Relaxed point defects in AgZnGaTe3 (Cm)

Each is one defect in a periodic cell, named by the atoms that it adds and removes. Nearby atoms may have rearranged, and its site needn't be the most stable one. Unless it was free, the lattice is the bulk crystal's, which may come from another functional.

One Te vacancy (Ag10Ga10Te29Zn10), relaxed in HSE06+D3(BJ):
59
Lattice="-5.315 0 11.2335 1.8581 -10.698 11.206 1.8581 10.698 11.206" pbc="T T T"
Ag -0.009 0 0.038
Ga 0.565 -2.21 3.885
Ga 0.565 2.21 3.885
Te -1.304 0 8
Ga -2.065 -2.14 9.398
Ga -2.065 2.14 9.398
Ag 1.794 -6.406 11.244
Ag 1.794 6.406 11.244
Te -0.902 -6.471 11.744
Te -0.819 -2.167 11.718
Te -0.819 2.167 11.718
Te -0.902 6.471 11.744
Zn -1.725 0 12.769
Zn -1.45 -4.313 13.134
Zn -1.45 4.313 13.134
Te -4.098 0 13.742
Ga 2.413 -4.203 15.025
Ga 2.413 4.203 15.025
Te -0.124 -8.46 15.386
Te -0.14 -4.018 15.376
Ga 1.739 0 15.387
Te -0.14 4.018 15.376
Te -0.124 8.46 15.386
Ag -0.418 -1.395 16.27
Ag -0.418 1.395 16.27
Ag -0.812 -6.229 16.874
Ag -0.812 6.229 16.874
Te -3.23 -2.076 17.22
Te -3.23 2.076 17.22
Te -3.52 -6.419 17.343
Te -3.52 6.419 17.343
Zn -3.954 -4.19 18.651
Zn 3.076 -2.103 18.712
Zn -4.008 0 18.655
Zn 3.076 2.103 18.712
Zn -3.954 4.19 18.651
Te 0.45 -2.112 19.137
Te 0.45 2.112 19.137
Te 0.602 -6.427 19.249
Te 0.602 6.427 19.249
Ga -0.204 -4.258 20.606
Ga -0.23 0 20.609
Ga -0.204 4.258 20.606
Te -2.742 -4.272 20.94
Te -2.77 0 20.944
Te -2.742 4.272 20.94
Te -2.74 -8.546 20.953
Te -2.74 8.546 20.953
Ag -3.37 -2.143 22.563
Ag -3.37 2.143 22.563
Te 0.999 0 22.922
Zn 0.341 -2.08 24.374
Zn 0.341 2.08 24.374
Te -2.186 -6.366 24.888
Te -2.186 6.366 24.888
Te -2.252 -1.965 25.055
Te -2.252 1.965 25.055
Ag 1.013 0 28.002
Te -1.691 0 28.512

Li in place of one Zn atom (Ag16Ga16LiTe48Zn15, charge -1), relaxed in r2SCAN+rVV10:
96
Lattice="5.3606 8.6508 -11.324 -5.3606 8.6508 11.324 11.7948 8.6508 5.6093" pbc="T T T"
Ag 5.373 8.65 -11.265
Ga 5.908 10.765 -7.499
Te 10.594 12.967 -7.223
Ag 9.913 15.129 -5.665
Ag 2.676 8.649 -5.642
Te 7.192 10.806 -5.204
Zn 6.624 8.647 -3.81
Zn 6.612 12.958 -3.808
Zn 13.856 15.136 -3.834
Te 4.019 8.646 -3.23
Te 4.012 12.954 -3.249
Te 11.253 15.135 -3.247
Ga 10.485 12.965 -1.853
Ga 3.258 6.482 -1.835
Ga 3.257 10.809 -1.833
Ga 3.283 15.1 -1.806
Ga 10.477 17.301 -1.848
Te 7.926 12.976 -1.559
Te 15.142 15.128 -1.576
Te 15.144 19.471 -1.577
Te 7.928 8.649 -1.55
Te 7.919 17.299 -1.54
Ag 0.008 4.309 0.029
Ag 7.231 6.48 -0.001
Ag 0.028 8.65 0.025
Ag 7.232 10.817 0
Ag 0.008 12.989 0.029
Ag 14.454 12.968 -0.035
Ag 7.22 15.125 0.01
Ag 7.218 19.472 0.011
Ag 14.455 21.632 -0.037
Te 4.506 6.493 0.467
Te 4.507 10.8 0.467
Te 11.733 12.974 0.451
Te 4.51 15.118 0.455
Te 11.743 17.3 0.451
Zn 3.947 4.302 1.82
Zn 11.178 10.81 1.849
Zn 3.947 12.988 1.823
Zn 11.159 15.136 1.845
Li 3.928 17.291 1.833
Zn 11.158 19.463 1.843
Zn 3.936 8.646 1.852
Te 1.34 4.304 2.449
Te 8.572 10.812 2.418
Te 1.341 12.99 2.448
Te 8.566 15.151 2.429
Te 8.566 19.449 2.429
Te 1.345 8.648 2.454
Te 1.336 17.297 2.464
Ga 0.575 6.467 3.833
Ga 7.8 8.647 3.809
Ga 0.574 10.828 3.833
Ga 7.794 12.985 3.807
Ga 0.546 15.181 3.825
Ga 7.793 21.615 3.807
Ga 7.773 17.3 3.873
Te 5.24 8.65 4.109
Te 12.502 10.802 4.084
Te 5.235 12.985 4.103
Te 12.493 15.13 4.084
Te 5.255 17.303 4.099
Te 12.491 19.471 4.084
Te 12.504 23.799 4.085
Ag -2.68 8.649 5.698
Ag 4.552 10.822 5.657
Ag 4.569 15.175 5.652
Ag 4.567 19.431 5.654
Te 1.825 6.483 6.139
Te 9.068 8.648 6.098
Te 1.825 10.812 6.139
Te 9.071 12.976 6.1
Te 1.832 15.141 6.119
Te 9.115 17.299 6.124
Te 9.071 21.623 6.099
Zn 1.24 8.647 7.533
Zn 8.496 10.811 7.49
Zn 1.252 12.989 7.516
Zn 8.5 15.141 7.493
Zn 8.5 19.457 7.492
Te -1.352 8.647 8.119
Te 5.892 10.813 8.076
Te -1.349 12.987 8.074
Te 5.899 15.137 8.077
Te 5.9 19.462 8.076
Ga -2.08 10.842 9.52
Ga 5.125 12.981 9.472
Ga 5.127 17.301 9.472
Te 9.808 15.142 9.746
Te 9.807 19.459 9.746
Te 2.566 12.971 9.766
Te -0.853 10.821 11.782
Te 6.374 12.975 11.775
Te 6.386 17.299 11.772
Zn 5.819 15.138 13.176
Te 3.212 15.135 13.74

One Ga vacancy (Ag10Ga9Te30Zn10), relaxed in r2SCAN+rVV10:
59
Lattice="-5.3606 0 11.324 7.2375 -10.8135 -0.0263 19.8357 0 -11.3767" pbc="T T T"
Ag 19.787 0 -11.34
Zn 23.616 -8.601 -9.516
Te 21.155 -4.312 -8.92
Ga 20.463 -6.557 -7.595
Te 17.86 -6.555 -7.211
Te 17.811 -2.148 -7.244
Ag 17.152 -8.857 -5.795
Ag 17.126 -4.343 -5.734
Ag 16.983 0 -5.681
Te 14.264 0 -5.409
Te 14.404 -4.309 -5.2
Zn 21.141 -8.785 -3.907
Zn 13.903 -2.028 -3.881
Zn 13.851 -6.479 -3.831
Zn 6.59 0 -3.762
Te 18.492 -8.662 -3.292
Te 11.239 -6.494 -3.253
Te 18.477 -4.319 -3.279
Te 11.255 -2.152 -3.265
Ga 17.753 -6.504 -1.876
Ga 10.499 -8.656 -1.82
Ga 10.516 -4.31 -1.849
Ga 10.496 0 -1.843
Te 15.173 -6.508 -1.571
Te 15.158 -2.155 -1.572
Te 7.936 -4.306 -1.545
Te 7.91 0 -1.501
Ag 7.254 -6.483 -0.015
Ag 14.491 -4.33 -0.042
Ag 14.558 -8.625 0.081
Ag 7.32 -2.189 0.107
Te 11.773 -8.679 0.47
Te 4.527 -6.467 0.486
Te 11.764 -4.346 0.46
Te 4.535 -2.135 0.496
Te 11.703 0 0.49
Zn 11.018 -2.212 1.834
Zn 11.167 -6.516 1.854
Zn 3.93 -4.297 1.88
Zn 3.972 0 2.005
Te 8.557 -6.502 2.431
Te 1.327 0 2.45
Te 15.766 -8.753 2.528
Te 8.528 -2.061 2.555
Ga 7.793 -8.657 3.823
Ga 7.865 -4.256 3.755
Ga 0.556 -2.156 3.849
Te 5.592 0 3.998
Te 5.213 -8.665 4.106
Te 5.262 -4.259 4.14
Ag 4.528 -6.47 5.616
Ag 4.553 -1.957 5.556
Te 9.075 -8.666 6.12
Te 1.838 -2.148 6.146
Te 1.806 -6.505 6.15
Zn 1.253 -4.335 7.519
Te -1.389 0 8.082
Ga -2.099 -2.157 9.53
Te 2.56 -8.659 9.779

One Te vacancy (Ag8Ga8Te23Zn8), relaxed in r2SCAN+rVV10:
47
Lattice="2.6803 8.6508 -5.662 2.6803 -8.6508 -5.662 -11.7948 0 -5.6093" pbc="T T T"
Te -5.197 0.001 -14.43
Ga -5.808 -2.223 -12.997
Ga -5.809 2.225 -12.996
Te -8.39 -2.205 -12.744
Ga 0.652 0.004 -12.665
Te -8.391 2.206 -12.743
Ag -1.406 -1.43 -11.66
Ag -1.403 1.43 -11.659
Ag 5.33 0.003 -11.325
Te -4.573 -6.451 -10.83
Te -4.323 -2.124 -10.815
Te 2.602 0.001 -10.795
Te -4.32 2.128 -10.817
Te -4.573 6.449 -10.832
Zn -5.089 -4.266 -9.359
Zn 2.064 -2.153 -9.395
Zn -5.104 0.004 -9.407
Zn 2.059 2.154 -9.392
Zn -5.087 4.264 -9.356
Te -7.732 -4.324 -8.865
Te -0.592 -2.146 -8.915
Te -7.741 0.001 -8.86
Te -0.598 2.145 -8.914
Te -7.727 4.324 -8.863
Te -0.686 -6.629 -8.726
Te -0.688 6.629 -8.725
Ga -1.314 -4.369 -7.5
Ga -8.561 -2.18 -7.477
Ga -1.323 -0.001 -7.455
Ga -8.559 2.179 -7.475
Ga -1.316 4.37 -7.496
Te -3.88 -4.567 -7.058
Te -3.891 -0.003 -7.088
Te -3.881 4.565 -7.052
Ag 2.587 -4.348 -5.585
Ag -4.476 -2.277 -5.581
Ag 2.664 -0.001 -5.641
Ag -4.477 2.269 -5.581
Ag 2.593 4.348 -5.582
Te -0.058 -0.003 -5.165
Te -0.124 -4.284 -5.14
Te -0.121 4.283 -5.14
Zn -8.26 -0.002 -4.257
Zn -0.771 -2.115 -3.739
Zn -0.768 2.113 -3.742
Te 0.664 -2.174 -1.531
Te 0.666 2.177 -1.533

One Te vacancy (Ag8Ga8Te23Zn8, charge -4), relaxed in r2SCAN+rVV10:
47
Lattice="2.6803 8.6508 -5.662 2.6803 -8.6508 -5.662 -11.7948 0 -5.6093" pbc="T T T"
Ag -6.041 0.008 -15.214
Zn -3.66 0.009 -14.436
Ga -5.688 -1.956 -13.589
Ga -5.695 1.962 -13.585
Te -1.487 0.001 -13.083
Te -8.276 -2.26 -12.761
Te -8.278 2.263 -12.757
Ga 1.198 -0.004 -12.663
Ag -1.861 -2.136 -11.37
Ag -1.862 2.138 -11.373
Te -4.62 -2.149 -11.022
Te -4.622 2.141 -11.023
Te -4.771 -6.626 -10.751
Te 3.237 -0.004 -10.709
Te -4.773 6.622 -10.75
Zn -5.172 -4.293 -9.591
Zn -5.145 -0.005 -9.57
Zn -5.178 4.289 -9.594
Zn 2.219 -2.048 -9.38
Zn 2.214 2.04 -9.375
Te -0.466 -2.127 -8.959
Te -0.472 2.122 -8.96
Te -0.558 -6.517 -8.865
Te -7.752 -4.213 -8.887
Te -7.765 -0.002 -8.89
Te -7.758 4.212 -8.894
Te -0.554 6.511 -8.863
Ga -1.274 -4.325 -7.542
Ga -1.318 -0.003 -7.521
Ga -1.278 4.319 -7.542
Ga -8.558 -2.15 -7.443
Ga -8.554 2.149 -7.445
Te -3.869 -4.258 -7.261
Te -3.874 4.259 -7.262
Te -3.906 -0.002 -7.228
Ag 2.7 0 -5.763
Ag 2.696 -4.454 -5.695
Ag 2.687 4.461 -5.699
Ag -4.709 -2.159 -5.57
Ag -4.706 2.159 -5.576
Te -0.038 -4.359 -5.197
Te -0.048 -0.003 -5.215
Te -0.042 4.346 -5.197
Zn -0.634 -2.208 -3.74
Zn -0.635 2.196 -3.731
Te 0.674 -1.95 -1.485
Te 0.68 1.953 -1.477

One Te vacancy (Ag8Ga8Te23Zn8, charge -3, atomic moments summing to 0.6 μB), relaxed in r2SCAN+rVV10:
47
Lattice="2.6803 8.6508 -5.662 2.6803 -8.6508 -5.662 -11.7948 0 -5.6093" pbc="T T T"
Ag -5.898 -0.004 -15.552
Zn -3.342 -0.034 -14.832
Ga -5.646 -1.871 -13.714
Ga -5.688 1.868 -13.725
Te -1.378 0.003 -12.972
Ga 1.286 0.003 -12.924
Te -8.229 -2.203 -12.809
Te -8.253 2.223 -12.799
Ag -9.088 -4.362 -11.305
Ag -1.898 -2.151 -11.319
Ag -1.906 2.157 -11.32
Te -4.647 -2.131 -11.071
Te -4.657 2.102 -11.081
Te 3.006 0.003 -10.768
Te -4.752 -6.596 -10.719
Te -4.747 6.564 -10.724
Zn -5.21 -4.231 -9.574
Zn -5.139 -0.013 -9.586
Zn -5.217 4.2 -9.577
Zn 2.157 -2.077 -9.353
Zn 2.152 2.085 -9.354
Te -7.775 -4.195 -8.866
Te -0.51 -2.131 -8.914
Te -7.772 -0.003 -8.866
Te -0.517 2.134 -8.917
Te -7.779 4.189 -8.869
Te -0.561 -6.472 -8.832
Te -0.562 6.477 -8.829
Ga -1.336 0 -7.461
Ga -1.32 -4.277 -7.447
Ga -8.564 -2.134 -7.424
Ga -8.563 2.131 -7.421
Ga -1.326 4.278 -7.449
Te -3.915 -4.264 -7.232
Te -3.925 0.001 -7.22
Te -3.921 4.267 -7.235
Te -11.119 -1.948 -6.975
Te -11.12 1.962 -6.978
Ag 2.709 0.002 -5.75
Ag 2.69 4.384 -5.693
Ag -4.68 -2.142 -5.556
Ag -4.686 2.146 -5.556
Te -0.031 0 -5.164
Te -0.03 -4.319 -5.141
Te -0.039 4.325 -5.14
Zn -0.616 -2.162 -3.659
Zn -0.612 2.165 -3.658

One Te vacancy (Ag8Ga8Te23Zn8, charge -2), relaxed in r2SCAN+rVV10:
47
Lattice="2.6803 8.6508 -5.662 2.6803 -8.6508 -5.662 -11.7948 0 -5.6093" pbc="T T T"
Te -5.281 -0.002 -14.516
Zn -2.6 -0.023 -14.542
Ga -5.856 -2.141 -13.003
Ga -5.854 2.142 -12.999
Te -8.433 -2.231 -12.688
Ga 0.755 0.022 -12.655
Te -8.433 2.234 -12.696
Ag -1.582 1.347 -12.572
Ag -1.638 -1.362 -12.52
Ag -9.097 0.004 -11.214
Ag -9.159 -4.394 -11.113
Ag -9.16 4.392 -11.118
Te -4.37 -2.127 -10.822
Te -4.374 2.135 -10.815
Te -4.64 -6.599 -10.691
Te 2.709 0.003 -10.722
Te -4.642 6.585 -10.694
Zn -5.067 -4.301 -9.432
Zn -5.1 0.004 -9.4
Zn -5.091 4.297 -9.419
Zn 2.017 -2.107 -9.339
Zn 2.01 2.112 -9.344
Te -0.651 -2.14 -8.956
Te -0.656 2.152 -8.948
Te -0.589 -6.575 -8.755
Te -7.709 -4.341 -8.776
Te -7.724 -0.002 -8.805
Te -7.724 4.335 -8.773
Te -0.605 6.591 -8.751
Ga -1.283 -4.344 -7.511
Ga -1.318 0.003 -7.462
Ga -1.288 4.356 -7.505
Ga -8.509 -2.173 -7.368
Ga -8.507 2.162 -7.363
Te -3.868 -4.541 -7.09
Te -3.893 -0.004 -7.061
Te -3.875 4.533 -7.084
Ag -4.579 -2.282 -5.536
Ag -4.577 2.276 -5.538
Te -0.045 -0.003 -5.158
Te -0.098 -4.346 -5.139
Te -0.096 4.352 -5.137
Zn -0.725 -2.169 -3.764
Zn -0.709 2.17 -3.771
Te 0.696 -2.19 -1.546
Te 0.698 2.19 -1.546
Ag -0.002 0 -0.077

One Te vacancy (Ag16Ga16Te47Zn16, charge -1, atomic moments summing to 0.6 μB), relaxed in r2SCAN+rVV10:
95
Lattice="5.3606 8.6508 -11.324 -5.3606 8.6508 11.324 11.7948 8.6508 5.6093" pbc="T T T"
Ga 5.93 10.8 -7.449
Te 10.603 12.732 -7.153
Ag 9.916 15.035 -5.713
Ag 2.654 4.328 -5.582
Ag 2.675 8.652 -5.6
Ag 2.65 12.975 -5.585
Te 7.429 10.765 -5.302
Zn 6.713 8.649 -3.88
Zn 6.684 12.861 -3.869
Zn 13.873 15.117 -3.822
Te 11.255 15.116 -3.272
Te 4.091 8.651 -3.219
Te 4.066 12.965 -3.208
Ga 10.475 12.907 -1.909
Ga 10.479 17.302 -1.888
Ga 3.271 6.489 -1.824
Ga 3.27 10.812 -1.823
Ga 3.288 15.151 -1.783
Te 7.924 8.651 -1.559
Te 7.914 12.994 -1.571
Te 15.159 15.132 -1.541
Te 7.921 17.301 -1.544
Te 15.158 19.472 -1.542
Ag 7.229 6.478 -0.021
Ag 7.232 10.825 -0.021
Ag 7.223 15.127 0.044
Ag 7.218 19.475 0.042
Te 11.706 12.979 0.421
Te 11.731 17.298 0.424
Te 4.501 6.481 0.509
Te 4.502 10.823 0.509
Te 4.488 15.214 0.565
Zn 11.152 10.823 1.814
Zn 11.095 15.149 1.825
Zn 11.098 19.452 1.816
Zn 3.944 4.3 1.892
Zn 3.903 8.654 1.888
Zn 3.941 13.003 1.895
Zn 3.903 17.291 2.233
Te 1.317 4.318 2.439
Te 1.293 8.651 2.444
Te 8.537 10.825 2.431
Te 1.314 12.984 2.438
Te 1.228 17.301 2.403
Te 8.513 15.235 2.489
Te 8.515 19.365 2.484
Ga 0.532 6.469 3.837
Ga 7.782 8.649 3.834
Ga 0.53 10.832 3.836
Ga 7.814 13.032 3.799
Ga 7.817 21.569 3.795
Ga 0.569 15.153 3.874
Te 12.491 15.147 4.047
Te 12.49 19.456 4.043
Te 12.501 10.843 4.056
Ga 7.326 17.304 4.068
Te 12.501 23.764 4.054
Te 5.213 8.651 4.157
Te 5.24 13.22 4.172
Ag 4.953 15.969 4.326
Ag 4.952 18.634 4.313
Ag 4.554 10.916 5.61
Ag 11.779 13 5.622
Ag 11.776 17.302 5.609
Ag 11.781 21.605 5.618
Ag -2.697 8.653 5.702
Te 2.07 15.187 6.021
Te 1.823 6.459 6.12
Te 9.063 8.656 6.119
Te 1.822 10.841 6.12
Te 9.06 13.006 6.12
Te 9.065 17.301 6.144
Te 9.062 21.598 6.118
Zn 1.285 8.648 7.509
Zn 8.501 10.841 7.507
Zn 1.326 13.091 7.458
Zn 8.413 15.175 7.53
Zn 8.414 19.429 7.53
Te 5.78 15.175 7.911
Te 5.779 19.434 7.91
Te -1.327 8.653 8.108
Te 5.888 10.839 8.054
Te -1.289 12.989 8.118
Ga 5.115 13.052 9.418
Ga 5.127 17.305 9.402
Ga -2.072 10.806 9.545
Te 2.554 12.96 9.756
Te 9.762 15.125 9.772
Te 9.761 19.482 9.771
Te 6.343 12.983 11.747
Te 6.357 17.311 11.734
Te -0.876 10.733 11.894
Zn 5.794 15.15 13.134
Te 3.176 15.128 13.754
Ag 6.416 17.303 16.866

Ga in place of one Zn atom (Ag8Ga9Te24Zn7, charge +1), relaxed in r2SCAN+rVV10:
48
Lattice="2.6803 8.6508 -5.662 2.6803 -8.6508 -5.662 -11.7948 0 -5.6093" pbc="T T T"
Ag -6.433 0.001 -16.906
Ga -2.491 -0.001 -15.051
Te -5.092 -0.002 -14.504
Ga 1.439 -0.002 -13.166
Ga -5.862 -2.215 -13.086
Ga -5.861 2.209 -13.086
Te -1.16 0 -12.809
Ag -1.873 -2.177 -11.258
Ag -1.873 2.179 -11.258
Ag -9.098 -4.294 -11.241
Ag -9.114 0.001 -11.236
Ag -9.097 4.298 -11.241
Te -4.587 -6.486 -10.8
Te -4.58 -2.174 -10.811
Te 2.644 -0.003 -10.848
Te -4.579 2.171 -10.811
Te -4.585 6.483 -10.8
Zn 2.073 -2.176 -9.462
Zn 2.073 2.169 -9.46
Zn -5.175 -4.302 -9.365
Zn -5.166 -0.001 -9.424
Zn -5.174 4.3 -9.364
Te -0.518 -6.477 -8.877
Te -0.518 -2.157 -8.871
Te -0.519 2.154 -8.871
Te -0.516 6.473 -8.878
Te -7.769 -4.298 -8.836
Te -7.764 -0.001 -8.847
Te -7.768 4.294 -8.837
Ga -1.289 -4.317 -7.465
Ga -1.296 -0.002 -7.454
Ga -1.289 4.314 -7.465
Ga -8.572 -2.135 -7.448
Ga -8.574 2.132 -7.448
Te 3.376 -2.146 -7.206
Te -3.863 0.001 -7.176
Te 3.377 2.147 -7.204
Te -3.854 -4.314 -7.137
Te -3.854 4.314 -7.136
Ag -4.548 -2.135 -5.596
Ag -4.549 2.136 -5.596
Te -0.013 -4.323 -5.182
Te -0.024 -0.001 -5.171
Te -0.013 4.317 -5.183
Zn -0.599 -2.166 -3.789
Zn -0.602 2.162 -3.788
Te 0.675 -2.172 -1.512
Te 0.673 2.175 -1.512

Ga in place of one Zn atom (Ag16Ga17Te48Zn15, atomic moments summing to 0.7 μB), relaxed in r2SCAN+rVV10:
96
Lattice="5.3606 8.6508 -11.324 -5.3606 8.6508 11.324 11.7948 8.6508 5.6093" pbc="T T T"
Ga 5.923 10.828 -7.463
Te 10.628 12.984 -7.224
Ag 9.944 15.141 -5.658
Ag 2.695 8.655 -5.621
Ag 9.933 10.88 -5.621
Te 7.211 10.802 -5.183
Zn 6.638 8.641 -3.787
Zn 6.648 12.963 -3.792
Zn 13.877 15.145 -3.838
Te 4.041 12.937 -3.265
Te 4.035 8.652 -3.211
Te 11.278 15.137 -3.239
Ga 3.272 15.105 -1.869
Ga 10.514 17.304 -1.851
Ga 3.269 6.49 -1.828
Ga 3.27 10.814 -1.825
Ga 10.513 12.979 -1.829
Te 15.156 15.149 -1.577
Te 15.159 19.462 -1.576
Te 0.716 2.17 -1.515
Te 0.715 6.488 -1.51
Te 7.949 8.655 -1.539
Te 0.715 10.821 -1.509
Te 7.95 12.983 -1.537
Te 0.719 15.141 -1.514
Te 7.955 17.305 -1.546
Ag 0.019 4.329 0.039
Ag 7.253 6.491 0.01
Ag 0.082 8.654 0.045
Ag 7.251 10.821 0.009
Ag 0.018 12.984 0.038
Ag 14.465 12.984 -0.049
Ag 7.28 15.151 0.013
Ag 0.062 17.307 0.041
Ag 7.282 19.463 0.012
Ag 14.468 21.626 -0.047
Te 4.543 15.109 0.427
Te 4.525 6.49 0.472
Te 4.525 10.805 0.475
Te 11.759 12.979 0.475
Te 11.76 17.296 0.456
Zn 11.194 10.805 1.85
Zn 3.958 4.323 1.852
Zn 3.97 8.644 1.872
Zn 3.958 12.969 1.858
Zn 11.193 15.139 1.856
Zn 11.196 19.449 1.855
Ga 4.032 17.303 1.968
Te 8.592 10.818 2.423
Te 8.592 15.153 2.439
Te 8.594 19.456 2.439
Te 1.357 4.323 2.454
Te 1.38 8.652 2.473
Te 1.357 12.982 2.452
Te 1.318 17.301 2.483
Ga 7.829 8.656 3.822
Ga 7.828 12.979 3.82
Ga 7.828 21.63 3.82
Ga 0.596 6.488 3.851
Ga 0.597 10.818 3.851
Ga 0.558 15.125 3.86
Ga 7.911 17.306 3.882
Te -1.963 6.492 4.15
Te 5.273 8.657 4.124
Te -1.962 10.818 4.149
Te 5.268 12.98 4.103
Te 5.376 17.306 4.301
Ag -2.664 8.656 5.695
Ag 4.582 10.823 5.669
Ag 4.571 15.085 5.702
Te 1.858 6.476 6.146
Te 9.107 8.649 6.103
Te 1.858 10.814 6.146
Te 9.085 12.972 6.115
Te 1.849 15.137 6.139
Te 9.084 21.624 6.115
Te 9.175 17.297 6.16
Zn 1.284 8.642 7.526
Zn 8.515 10.8 7.491
Zn 1.284 12.973 7.531
Zn 8.528 15.132 7.506
Zn 8.53 19.457 7.505
Te -1.318 8.651 8.113
Te 5.917 10.82 8.087
Te -1.323 13.018 8.055
Te 5.929 15.137 8.099
Te 5.931 19.473 8.099
Ga -2.091 10.853 9.452
Ga 5.15 12.981 9.495
Ga 5.148 17.305 9.483
Te 2.586 12.98 9.786
Te -0.815 10.839 11.744
Te 6.4 12.962 11.797
Te 6.404 17.295 11.782
Zn 5.835 15.129 13.174
Te 3.232 15.14 13.75

One interstitial Ga atom (Ag8Ga9Te24Zn8, charge -1), relaxed in r2SCAN+rVV10:
49
Lattice="2.6803 8.6508 -5.662 2.6803 -8.6508 -5.662 -11.7948 0 -5.6093" pbc="T T T"
Te -4.905 -0.121 -14.482
Ga 1.397 -0.006 -13.16
Ga -5.736 -2.175 -13.135
Te -8.322 -2.165 -12.874
Te -1.153 0.047 -12.893
Ga -6.542 2.204 -12.914
Ag -1.753 -2.096 -11.301
Ag -2.007 2.164 -11.346
Ag -9.029 -4.26 -11.244
Ag -9.005 8.591 -11.208
Ag -9.12 -0.263 -11.106
Ag -9.084 4.525 -11.137
Te -4.46 -2.076 -10.853
Te 2.66 -0.024 -10.873
Te -4.704 2.173 -10.871
Te -4.566 -6.493 -10.825
Te -4.484 6.403 -10.842
Ga -9.47 -6.461 -9.717
Zn -5.043 -4.228 -9.524
Zn 2.034 -2.135 -9.439
Zn -5.094 0.062 -9.421
Zn 2.063 2.157 -9.389
Zn -5.104 4.265 -9.399
Te -0.642 2.15 -8.973
Te -0.465 -6.484 -8.871
Te -7.553 -4.167 -8.884
Te -0.528 -2.141 -8.851
Te -0.544 6.447 -8.862
Te -7.686 0.007 -8.823
Te -7.692 4.309 -8.821
Ga -1.274 -4.328 -7.477
Ga -8.409 -2.167 -7.479
Ga -1.308 0.023 -7.456
Ga -8.466 2.156 -7.471
Ga -1.303 4.278 -7.461
Te -3.822 -4.366 -7.225
Te -10.996 -2.166 -7.19
Te -3.859 -0.005 -7.134
Te -3.855 4.33 -7.127
Te 2.586 2.125 -6.855
Ag -4.463 -2.225 -5.648
Ag -4.53 2.162 -5.581
Te -0.027 -4.292 -5.184
Te -0.061 4.381 -5.158
Te -0.085 -0.062 -5.145
Zn -7.763 -0.093 -3.857
Zn -0.559 2.164 -3.842
Zn -0.658 -2.184 -3.742
Te 0.756 2.156 -1.593

One interstitial Ga atom (Ag8Ga9Te24Zn8, atomic moments summing to 0.7 μB), loosely relaxed in r2SCAN+rVV10:
49
Lattice="2.6803 8.6508 -5.662 2.6803 -8.6508 -5.662 -11.7948 0 -5.6093" pbc="T T T"
Te -4.965 -0.251 -14.483
Ga -5.933 2.152 -13.204
Ga -5.792 -2.289 -13.091
Ga 1.374 -0.016 -13.148
Te -8.366 -2.139 -12.828
Te -1.168 0.024 -12.816
Ag -1.8 -2.157 -11.282
Ag -1.928 2.167 -11.273
Ag -9.067 -4.224 -11.219
Ag -9.135 -0.074 -11.182
Ag -9.143 4.398 -11.183
Ag -9.053 8.553 -11.225
Te -4.631 2.166 -10.879
Te -4.6 -6.485 -10.764
Te -4.507 -2.138 -10.826
Te 2.612 -0.048 -10.845
Te -4.511 6.464 -10.823
Ga -9.631 -6.49 -9.927
Zn -5.142 0.029 -9.457
Zn -5.1 -4.251 -9.42
Zn 2.048 -2.194 -9.42
Zn 2.034 2.158 -9.373
Zn -5.14 4.299 -9.445
Te -0.514 -6.493 -8.867
Te -0.53 -2.155 -8.853
Te -0.571 2.153 -8.891
Te -0.529 6.47 -8.861
Te -7.647 -4.091 -8.821
Te -7.731 0.062 -8.841
Te -7.728 4.26 -8.85
Ga -1.3 -4.325 -7.483
Ga -1.325 0.005 -7.456
Ga -1.319 4.306 -7.467
Ga -8.471 -2.053 -7.429
Ga -8.473 2.166 -7.418
Te -3.841 -4.345 -7.153
Te -11.047 -2.19 -7.167
Te -3.883 0.016 -7.174
Te -3.876 4.31 -7.168
Te 3.221 2.162 -7.052
Ag -4.487 -2.165 -5.625
Ag -4.572 2.164 -5.586
Te -0.074 -4.279 -5.173
Te -0.048 -0.002 -5.171
Te -0.058 4.327 -5.173
Zn -0.63 -2.125 -3.759
Zn -7.777 -0.067 -3.764
Zn -0.618 2.162 -3.798
Te 0.736 2.166 -1.552
